Relaxed structures: amorphous Co59B21W14Ta6

A learned potential made each cell by melting and quenching, and DFT then relaxed it at 0 K.

A cell of the glass, with its volume free (21 B, 59 Co, 6 Ta and 14 W atoms), relaxed in r2SCAN:
100
Lattice="10.2636 0 0 0 10.2636 0 0 0 10.2636" pbc="T T T"
B 4.17 9.799 0.004
Co 10.151 1.125 0.376
Co 1.75 2.661 0.438
Co 8.278 9.485 0.378
W 7.381 6.745 0.605
W 0.659 8.767 0.797
B 2.781 9.357 0.876
B 9.575 6.88 1.037
Co 4.808 6.654 1.135
Co 3.406 1.073 1.181
Co 3.418 4.347 1.186
Co 5.184 2.549 1.53
Co 7.504 3.446 1.6
Co 2.705 7.364 1.603
Co 9.388 4.886 1.678
B 6.797 8.76 1.689
B 1.211 1.222 1.932
B 1.173 4.214 1.865
W 6.986 0.752 2.017
Co 4.649 9.025 2.004
Co 9.751 0.07 2.348
Co 9.983 2.626 2.329
W 5.764 4.894 2.477
Co 0.55 6.583 2.504
Co 8.711 8.16 2.466
Co 2.141 9.901 2.756
Co 2.203 2.695 2.862
Co 6.39 7.225 2.867
Co 2.701 5.352 3.076
B 0.412 8.588 3.136
Co 4.596 0.783 3.449
Co 8.423 6.06 3.465
Co 6.299 2.658 3.734
Co 2.197 7.657 3.735
Co 4.181 3.372 3.769
Co 8.276 3.817 3.81
Co 6.756 9.357 3.796
Co 8.39 1.455 3.936
Co 0.469 4.541 3.859
B 3.627 9.138 3.912
Co 4.479 7.183 4.14
W 0.505 1.087 4.322
B 4.172 5.138 4.621
B 1.245 9.173 4.605
Co 9.284 9.266 4.58
Co 6.151 5.012 4.911
Co 2.729 0.482 5.047
W 0.111 7.027 5.018
B 4.479 1.871 5.235
Co 6.502 0.972 5.265
Co 2.473 5.915 5.331
Ta 7.063 7.286 5.342
Ta 2.223 3.172 5.424
Co 9.764 2.922 5.483
Co 2.851 8.27 5.826
Ta 5 9.474 5.797
B 7.518 9.543 5.765
W 8.611 5.149 6.001
Co 7.25 3.034 6.088
Co 8.964 0.711 6.24
Co 4.491 3.884 6.357
Co 0.718 4.862 6.354
Co 0.858 9.409 6.544
B 5.506 1.926 6.691
W 4.459 6.515 6.719
B 2.764 10.155 6.944
Co 0.988 1.485 6.983
W 8.955 8.224 6.99
Co 3.482 1.671 7.128
B 2.722 4.89 7.115
Co 6.346 4.987 7.466
Co 1.81 6.738 7.591
Co 6.292 8.168 7.552
B 2.487 8.665 7.741
W 9.128 2.811 7.82
Ta 6.986 0.294 7.9
B 4.989 1.399 8.248
Co 7.859 6.381 8.242
Co 4.437 9.734 8.19
Co 1.658 3.593 8.269
Co 9.945 5.316 8.259
Co 6.346 2.835 8.385
Ta 9.701 10.205 8.645
B 1.053 8.348 8.745
Co 3.589 5.221 8.847
B 0.711 1.978 8.969
B 7.756 8.428 8.996
Co 5.539 6.603 9.091
W 2.146 0.169 9.169
Co 9.57 7.588 9.401
W 3.853 2.862 9.487
Co 7.823 4.371 9.545
W 3.377 7.764 9.518
Co 5.532 0.958 10.04
Co 5.938 8.77 10.045
W 7.896 1.854 10.103
Co 10.013 3.588 10.125
B 9.219 5.693 10.06
Co 5.627 4.505 10.219
Ta 1.379 5.768 10.218

A cell of the glass, with its volume free (21 B, 59 Co, 6 Ta and 14 W atoms), relaxed in r2SCAN:
100
Lattice="10.2564 0 0 0 10.2564 0 0 0 10.2564" pbc="T T T"
W 2.245 5.615 0.044
Co 2.35 1.051 0.195
Co 6.718 5.077 0.168
B 4.049 6.812 0.351
Co 5.178 0.652 0.482
W 2.044 8.442 0.522
Ta 0.16 2.168 0.8
Co 4.788 8.502 0.936
Co 8.241 3.443 1.002
W 8.819 6.064 1.079
Ta 7.25 9.061 1.266
B 6.576 6.681 1.446
Co 9.765 8.238 1.545
Co 2.107 3.659 1.626
W 4.646 4.914 1.6
B 0.868 6.723 1.675
B 8.951 0.378 1.765
Co 4.085 2.356 1.94
W 6.769 1.842 2.082
Co 0.805 0.128 2.213
W 3.3 10.134 2.153
Co 9.989 4.159 2.431
W 3.263 7.074 2.526
Co 7.143 5.054 2.742
Co 5.578 9.998 2.84
Co 7.917 7.369 2.996
Co 1.688 5.405 3.072
Co 5.613 7.261 3.068
Co 1.213 8.208 3.201
Co 9.339 1.641 3.289
B 8.009 3.303 3.278
B 7.676 0.345 3.351
Co 9.202 9.307 3.572
Co 5.635 3.243 3.686
B 4.179 1.483 3.827
Ta 1.553 2.284 3.807
Co 3.457 3.95 3.828
B 4.231 8.692 3.803
B 5.274 5.382 3.884
Ta 9.775 6.313 3.96
B 0.402 0.26 4.274
B 6.044 1.034 4.339
Co 2.355 10.125 4.299
Co 9.366 3.811 4.592
Ta 6.843 8.939 4.748
Co 7.641 1.96 4.975
B 3.096 5.405 5.094
Co 6.785 6.433 5.145
Co 2.065 7.097 5.098
Co 4.585 10.142 5.119
Co 7.118 4.221 5.158
Co 4.431 7.226 5.235
Co 1.115 4.842 5.367
B 3.195 1.272 5.516
Co 0.682 8.865 5.467
Co 5.012 2.295 5.746
Co 8.885 7.863 5.692
Co 9.196 0.251 5.763
Co 4.891 4.806 5.783
B 0.392 6.656 6.214
Co 0.105 2.795 6.349
W 2.653 3.255 6.331
Co 1.447 0.781 6.436
Co 9.034 5.382 6.442
Co 2.941 9.025 6.425
Co 6.497 0.462 6.505
B 8.275 3.386 6.51
Co 5.344 8.65 6.866
B 8.466 1.658 6.989
Co 3.15 5.846 7.115
B 5.135 6.475 7.244
W 7.372 7.452 7.469
W 6.654 4.854 7.672
B 9.717 6.881 7.729
Co 1.574 7.548 7.672
Co 9.986 8.93 7.653
Co 6.768 2.381 7.779
Co 4.519 3.436 7.838
Ta 4.164 0.867 7.852
Co 0.8 5.088 7.941
Co 8.008 10.009 7.947
Co 10.089 1.058 8.132
Co 9.228 3.279 8.36
B 2.766 4.379 8.412
Co 1.47 2.667 8.521
Co 1.939 9.933 8.525
W 3.87 7.94 8.665
Co 8.652 5.633 8.913
Co 5.99 9.515 9.066
Co 4.557 5.423 9.167
B 7.631 3.599 9.375
Co 8.421 8.085 9.519
Co 0.265 7.005 9.666
Co 6.19 7.156 9.719
W 7.841 1.216 9.907
B 3.71 9.805 9.912
W 5.606 2.955 10.016
Co 3.252 3.207 9.967
W 9.992 9.881 10.074
Co 0.108 4.487 10.203

A cell of the glass, with its volume free (21 B, 59 Co, 6 Ta and 14 W atoms), relaxed in r2SCAN:
100
Lattice="10.2142 0 0 0 10.2142 0 0 0 10.2142" pbc="T T T"
Co 2.473 8.187 0.025
B 2.647 0.029 0.114
Co 9.713 5.749 0.095
W 0.398 0.507 0.213
Co 3.61 3.453 0.222
B 0.83 7.163 0.232
Co 5.092 5.225 0.355
Co 9.027 2.449 0.638
Co 2.15 5.562 0.555
B 3.817 6.732 0.872
Co 6.781 3.056 1.03
B 8.286 0.499 1.114
Co 7.001 9.049 1.052
Co 4.353 9.868 1.102
W 9.515 8.578 1.178
Co 2.582 1.628 1.342
B 8.288 4.411 1.539
B 2.296 3.767 1.97
Co 8.334 6.462 2.023
W 5.836 7.103 2.028
Co 10.202 4.509 2.051
W 4.727 2.635 2.254
W 1.674 9.587 2.315
Co 3.761 5.151 2.381
Co 6.581 0.92 2.543
Co 3.446 7.789 2.494
W 0.643 2.227 2.601
Ta 1.221 6.711 2.6
Co 6.442 4.703 2.694
Co 9.21 0.466 2.877
Co 8.298 2.821 2.896
Ta 4.105 10.001 3.483
Ta 7.586 8.811 3.657
Co 2.91 2.06 3.78
B 6.437 2.775 3.902
B 9.607 3.95 3.946
B 5.153 5.851 3.862
Co 10.14 8.485 3.854
Co 9.504 5.934 4.12
W 1.622 4.295 4.238
Co 7.174 6.453 4.219
Co 5.113 7.882 4.32
Co 1.044 0.39 4.399
Co 4.665 3.943 4.375
Co 3.2 6.195 4.447
Co 7.531 1.093 4.83
Co 5.118 1.52 4.753
Co 7.732 4.072 4.84
Co 2.39 8.443 4.768
Co 9.763 2.218 4.871
B 5.942 9.842 4.933
B 9.294 10.192 5.007
B 1.524 2.21 5.206
Co 8.733 7.742 5.74
Co 5.906 5.605 5.901
B 8.294 5.832 5.864
W 0.765 6.84 5.92
Co 9.811 4.439 6.087
Co 4.284 9.412 6.088
Co 6.452 8.215 6.233
Co 0.454 9.198 6.171
W 3.515 2.865 6.297
Co 6.136 2.999 6.286
B 4.103 5.003 6.42
Co 4.087 7.083 6.36
W 2.366 0.528 6.498
Co 2.185 5.151 6.529
W 8.608 2.084 6.909
Co 8.41 9.802 6.905
Ta 6.038 0.644 7.118
Co 0.991 2.823 7.116
Co 7.512 4.573 7.222
Co 2.387 8.312 7.477
B 8.02 7.939 7.685
B 0.646 4.766 7.827
Co 9.118 6.223 7.784
B 4.938 8.36 7.75
Co 0.244 0.609 7.898
Co 5.248 4.42 8.106
Co 6.305 6.651 8.074
Co 2.797 4.015 8.385
Co 4.645 2.15 8.456
Co 9.271 3.897 8.599
Co 1.287 6.381 8.624
Co 6.622 9.041 8.65
Co 7.106 2.66 8.711
Ta 3.726 6.336 8.677
W 10.094 8.414 8.65
B 1.866 9.807 8.747
Co 4.055 9.897 8.706
Co 2.352 1.606 8.899
B 9.593 2.014 8.961
Co 8.34 0.42 9.24
B 5.535 3.349 9.775
W 7.36 5.023 9.767
Co 7.87 7.424 9.816
Ta 1.01 3.444 10.047
Co 5.117 7.959 10.01
B 3.935 1.301 10.118
W 6.153 0.917 10.205

A cell of the glass, with its volume free (21 B, 59 Co, 6 Ta and 14 W atoms), relaxed in r2SCAN:
100
Lattice="10.2523 0 0 0 10.2523 0 0 0 10.2523" pbc="T T T"
B 6.663 10.025 0.099
B 1.76 0.912 0.233
Co 6.702 4.074 0.339
Co 5.999 8.043 0.401
Co 9.423 5.253 0.579
Co 4.875 5.822 0.623
Co 1.287 6.289 0.594
Co 7.435 6.429 0.61
Co 3.525 0.067 0.676
Co 7.581 1.589 0.694
W 1.11 3.692 0.902
W 3.213 7.883 0.898
Co 8.37 9.427 0.863
Co 10.086 1.23 1.401
W 4.009 3.691 1.498
Co 9.699 7.495 1.61
Co 1.363 9.596 1.645
B 6.394 2.837 1.885
Co 5.853 9.899 1.88
Co 2.289 1.717 2.047
W 8.664 3.496 2.177
Co 2.731 5.748 2.416
B 8.562 5.918 2.372
Co 6.573 5.085 2.476
Co 4.851 1.703 2.562
Co 5.015 7.388 2.55
Co 0.371 5.376 2.799
B 4.691 5.523 2.773
B 2.17 3.723 2.928
Ta 7.938 0.923 3.025
Co 9.62 9.325 3.035
Ta 7.314 8.052 3.068
Co 1.308 7.752 3.152
W 3.49 9.987 3.233
Co 0.426 2.794 3.326
B 3.275 7.833 3.313
Co 6.587 2.889 3.875
Co 4.424 3.988 3.972
Co 9.425 7.113 4.021
W 0.952 0.493 4.077
Co 5.901 0.155 4.291
Co 2.862 2.183 4.343
B 4.882 1.939 4.543
Ta 8.425 4.923 4.523
Co 5.882 6.073 4.53
Co 3.544 6.336 4.582
Co 1.82 4.244 4.853
Co 4.908 8.383 4.859
Co 8.755 2.454 5.093
Co 8.309 9.922 5.093
Co 1.133 6.351 5.228
Co 2.504 8.587 5.202
B 0.617 2.521 5.292
B 6.196 4.172 5.345
Co 0.076 8.719 5.439
Co 7.51 7.68 5.573
W 3.875 0.687 6.073
W 6.464 1.882 6.217
Co 10.219 0.926 6.304
W 3.993 4.491 6.314
Co 10.11 4.133 6.389
B 7.926 3.736 6.563
Co 7.131 5.596 6.557
Co 5.208 6.936 6.703
B 1.417 7.735 6.714
B 8.296 0.702 6.798
W 6.291 9.44 6.761
B 1.693 4.914 6.944
Ta 9.532 6.676 6.885
Co 2.914 6.537 6.975
W 2.062 2.64 7.096
B 6.091 3.942 7.082
Co 3.672 8.775 7.268
Co 8.727 9.051 7.506
Ta 1.327 9.81 7.595
Co 8.932 2.474 7.727
B 5.305 0.987 7.966
Co 4.503 2.812 7.95
B 9.495 0.516 8.214
Co 6.979 7.291 8.289
Co 3.289 0.708 8.529
Co 5.604 5.212 8.547
Co 6.801 2.905 8.639
W 8.22 4.966 8.643
Co 7.394 0.601 8.656
Co 0.449 4.539 8.75
Co 1.758 7.627 8.821
Co 4.378 7.265 8.944
Co 5.231 9.518 9.034
Co 0.721 1.778 9.057
Ta 2.913 5.098 9.09
B 7.497 8.893 9.23
B 3.138 9.093 9.232
W 9.529 7.385 9.447
B 4.798 3.785 9.692
B 9.139 1.062 9.824
Co 2.906 2.604 9.831
Co 0.205 9.688 9.858
Co 9.132 3.087 10.036
W 5.285 1.627 10.24
